Relaxed structures: Fmmm Cs2P3(111) on P42/mnm GeO2(110)

1 cell of Cs2P3(111) on 3 of GeO2(110), with [1-10] along [1-11]; the film is strained by −0.1% and −4.9% in the plane and +1.9% along its normal. The learned potential PET-MAD placed the film on the substrate, for up to three pairs of terminations. DFT then relaxed up to 6 Å on each side of the interface, with the rest of the substrate held and the rest of the film rigid, and the same atoms of each slab alone.

The interface (16 Cs, 36 Ge, 72 O and 24 P atoms), relaxed in r2SCAN+rVV10:
148
Lattice="2.8753 6.2219 0 -5.7505 6.2219 0 0 0 57.6" pbc="T T F"
O -0.003 0.003 7.082
O -2.878 6.225 7.082
O -0.003 6.225 7.082
O -1.438 1.957 8.181
O -1.44 4.259 8.171
O 1.436 4.259 8.171
Ge -4.315 6.22 8.157
Ge -1.44 6.22 8.157
Ge 1.435 6.22 8.157
O -4.314 8.179 8.181
O -1.438 8.179 8.181
O -1.44 10.481 8.171
Ge -0.002 3.109 8.467
Ge -2.877 9.331 8.467
Ge -0.002 9.331 8.467
O -2.875 6.217 9.523
O 0 6.217 9.523
O -2.875 12.438 9.523
O -2.876 3.111 10.264
O -0.001 3.111 10.264
O -2.876 9.333 10.264
Ge -2.876 6.221 11.395
Ge 0 6.221 11.395
Ge 2.875 6.221 11.395
O -4.313 7.445 11.448
O -1.438 7.445 11.448
O 1.437 7.445 11.448
Ge -1.438 3.11 11.503
Ge 1.437 3.11 11.503
O -4.313 4.997 11.453
O -1.438 4.997 11.453
O 1.438 4.997 11.453
Ge -1.438 9.332 11.503
O -2.875 3.111 12.66
O 0 3.111 12.66
O -2.875 9.333 12.66
O 0 0 13.351
O -2.875 6.222 13.351
O 0 6.222 13.351
O -1.438 1.901 14.561
Ge -2.875 3.111 14.561
Ge 0 3.111 14.561
O -1.438 4.321 14.561
O 1.438 4.321 14.561
Ge -4.313 6.222 14.561
Ge -1.438 6.222 14.561
Ge 1.438 6.222 14.561
O -4.313 8.123 14.561
O -1.438 8.123 14.561
Ge -2.875 9.333 14.561
O -1.438 10.543 14.561
O 0 0 15.771
O -2.875 6.222 15.771
O 0 6.222 15.771
O -2.875 3.111 16.462
O 0 3.111 16.462
O -2.875 9.333 16.462
Ge 0 0 17.672
Ge -1.438 3.111 17.672
Ge 1.438 3.111 17.672
O -4.313 5.012 17.672
O -1.438 5.012 17.672
O 1.438 5.012 17.672
Ge -2.875 6.222 17.672
Ge 0 6.222 17.672
O -4.313 7.432 17.672
O -1.438 7.432 17.672
O 1.438 7.432 17.672
Ge -1.438 9.333 17.672
O -2.875 3.111 18.882
O 0 3.111 18.882
O -2.875 9.333 18.882
O 0 0 19.573
O -2.875 6.222 19.573
O 0 6.222 19.573
Ge -4.316 6.22 20.74
Ge -1.437 6.222 20.732
Ge 1.439 6.22 20.743
O -1.438 1.888 20.794
Ge 0 3.108 20.834
O -1.437 4.329 20.795
O 1.435 4.329 20.8
O -4.313 8.11 20.799
O -1.438 8.112 20.792
Ge -2.875 9.332 20.842
Ge -0.001 9.331 20.839
O -1.438 10.553 20.798
O -5.748 6.219 21.987
O -2.875 6.223 21.977
O -0.006 6.223 21.977
O -0.003 3.103 22.726
O -2.877 9.32 22.729
O -0.002 9.33 22.727
Ge -2.877 6.217 23.771
Ge -0.001 6.219 23.779
Ge -2.878 12.426 23.803
O 1.427 5.045 24.029
Ge -1.442 3.085 24.052
Ge 1.433 3.116 24.057
O -4.307 5.047 24.064
O -1.436 5.054 24.087
O -4.314 7.376 24.083
O -1.439 7.38 24.071
O 1.433 7.375 24.052
Ge -1.442 9.327 24.089
O -2.869 3.107 25.177
O -0.008 3.107 25.18
O -2.889 9.322 25.179
Cs -1.698 4.495 27.51
Cs -4.221 8.171 27.627
P 1.845 5.621 27.837
P 0.892 7.324 28.71
P -2.195 10.989 28.785
P -1.01 2.127 30.339
P -4.142 5.718 30.484
Cs -1.595 8.287 31.175
Cs 1.025 4.972 31.346
P -5.056 7.493 31.292
Cs -1.214 2.62 34.079
Cs -4.317 5.506 34.239
P -0.858 6.306 34.217
P -1.743 8.095 34.995
P 0.894 5.491 35.122
P -0.801 9.087 36.651
P 1.813 6.469 36.799
Cs -4.23 9.05 37.547
P 0.934 8.258 37.574
Cs -1.587 5.732 37.698
Cs -0.963 9.624 40.424
Cs 1.685 6.288 40.584
P -3.482 7.088 40.563
P -4.367 8.878 41.34
P -1.731 6.273 41.467
P -3.425 9.87 42.996
P -0.811 7.251 43.145
Cs -1.104 3.61 43.892
P -1.69 9.04 43.919
Cs -4.211 6.515 44.043
Cs -3.586 10.329 46.755
P -0.357 1.592 46.886
Cs -0.946 6.989 46.869
P -1.266 3.353 47.713
P -4.39 6.957 47.843
P -0.292 4.345 49.356
P -3.403 7.991 49.451
Cs -3.713 4.413 50.233
P 1.418 3.492 50.301
Cs 1.765 7.191 50.369

The strained slab of Fmmm Cs2P3(111) alone (16 Cs and 24 P atoms), relaxed in r2SCAN+rVV10:
40
Lattice="2.8753 6.2219 0 -5.7505 6.2219 0 0 0 35.84" pbc="T T F"
Cs -1.762 4.636 6.739
P 1.771 5.58 6.651
Cs -4.385 8.08 6.677
P 0.8 7.278 7.547
P -2.318 10.894 7.666
P -1.079 2.108 9.143
P -4.18 5.709 9.26
P -5.126 7.448 10.124
Cs -1.651 8.282 10.118
Cs 1.002 4.955 10.21
Cs -1.266 2.551 12.935
Cs -4.369 5.437 13.095
P -0.91 6.237 13.073
P -1.795 8.026 13.851
P 0.841 5.422 13.978
P -0.853 9.018 15.507
P 1.761 6.4 15.655
P 0.882 8.189 16.43
Cs -4.282 8.981 16.403
Cs -1.639 5.663 16.554
Cs -1.015 9.555 19.28
Cs 1.632 6.219 19.44
P -3.535 7.019 19.419
P -4.419 8.809 20.196
P -1.783 6.204 20.323
P -3.477 9.801 21.852
P -0.863 7.182 22.001
Cs -1.156 3.541 22.748
P -1.742 8.971 22.775
Cs -4.263 6.446 22.899
Cs -3.638 10.26 25.611
P -0.409 1.523 25.742
Cs -0.998 6.92 25.725
P -1.318 3.284 26.569
P -4.442 6.888 26.699
P -0.344 4.276 28.212
P -3.455 7.922 28.307
Cs -3.765 4.344 29.089
P 1.366 3.423 29.157
Cs 1.712 7.122 29.225
